Relaxed structures: Na2Li2Ba3SrH12

In Na2Li2Ba3SrH12, one Li atom in 4 was replaced by Mg, Hg or Pb. All runs used one cell of 40 atoms, in which the atoms and the lattice relaxed.

Mg substituting for Li in Na2Li2Ba3SrH12 (P-4m2), 1 in 4, spin-polarized, relaxed in PBE (VASP):
{"group": "Fmm2", "cell": {"a": 11.646, "b": 11.674, "c": 16.457}, "sites": [["Ba", "8c", 0, 0.2448, 0.3734], ["Ba", "8d", 0.2452, 0, 0.3733], ["Ba", "8d", 0.2465, 0, 0.6267], ["H", "4a", 0, 0, 0.1174], ["H", "4a", 0, 0, 0.3809], ["H", "4a", 0, 0, 0.6207], ["H", "4a", 0, 0, 0.8834], ["H", "8b", 0.25, 0.25, 0.131], ["H", "8b", 0.25, 0.25, 0.3686], ["H", "16e", 0.1168, 0.1205, 0.5036], ["H", "16e", 0.1178, 0.1173, 0.0003], ["H", "16e", 0.1282, 0.1334, 0.7463], ["H", "16e", 0.1293, 0.1329, 0.2478], ["Li", "4a", 0, 0, 0.5029], ["Li", "8b", 0.25, 0.25, 0.2476], ["Mg", "4a", 0, 0, 0.0013], ["Na", "4a", 0, 0, 0.2468], ["Na", "4a", 0, 0, 0.7525], ["Na", "8b", 0.25, 0.25, 0.001], ["Sr", "8c", 0, 0.2397, 0.6298]]}

Hg substituting for Li in Na2Li2Ba3SrH12 (P-4m2), 1 in 4, spin-polarized, relaxed in PBE (VASP):
{"group": "Fmm2", "cell": {"a": 11.702, "b": 11.706, "c": 16.62}, "sites": [["Ba", "8c", 0, 0.2473, 0.3741], ["Ba", "8d", 0.2431, 0, 0.6278], ["Ba", "8d", 0.2474, 0, 0.3739], ["H", "4a", 0, 0, 0.1231], ["H", "4a", 0, 0, 0.3826], ["H", "4a", 0, 0, 0.6212], ["H", "4a", 0, 0, 0.8783], ["H", "8b", 0.25, 0.25, 0.1308], ["H", "8b", 0.25, 0.25, 0.3685], ["H", "16e", 0.1165, 0.1212, 0.5054], ["H", "16e", 0.1211, 0.1176, 0.995], ["H", "16e", 0.1277, 0.1337, 0.7443], ["H", "16e", 0.1289, 0.1331, 0.2466], ["Hg", "4a", 0, 0, 0.0107], ["Li", "4a", 0, 0, 0.5026], ["Li", "8b", 0.25, 0.25, 0.2474], ["Na", "4a", 0, 0, 0.2517], ["Na", "4a", 0, 0, 0.7513], ["Na", "8b", 0.25, 0.25, 0.0011], ["Sr", "8c", 0, 0.2371, 0.6328]]}

Pb substituting for Li in Na2Li2Ba3SrH12 (P-4m2), 1 in 4, spin-polarized, relaxed in PBE (VASP):
{"group": "Fmm2", "cell": {"a": 11.618, "b": 11.97, "c": 17.067}, "sites": [["Ba", "8c", 0, 0.2405, 0.3733], ["Ba", "8d", 0.2419, 0, 0.3608], ["Ba", "8d", 0.2464, 0, 0.6178], ["H", "4a", 0, 0, 0.1227], ["H", "4a", 0, 0, 0.3744], ["H", "4a", 0, 0, 0.6125], ["H", "4a", 0, 0, 0.8607], ["H", "8b", 0.25, 0.25, 0.1338], ["H", "8b", 0.25, 0.25, 0.3683], ["H", "16e", 0.1067, 0.1536, 0.0359], ["H", "16e", 0.1253, 0.1355, 0.2507], ["H", "16e", 0.1284, 0.1095, 0.4886], ["H", "16e", 0.1319, 0.1316, 0.7431], ["Li", "4a", 0, 0, 0.495], ["Li", "8b", 0.25, 0.25, 0.2444], ["Na", "4a", 0, 0, 0.2459], ["Na", "4a", 0, 0, 0.741], ["Na", "8b", 0.25, 0.25, 0.0023], ["Pb", "4a", 0, 0, 0.9982], ["Sr", "8c", 0, 0.2463, 0.6372]]}
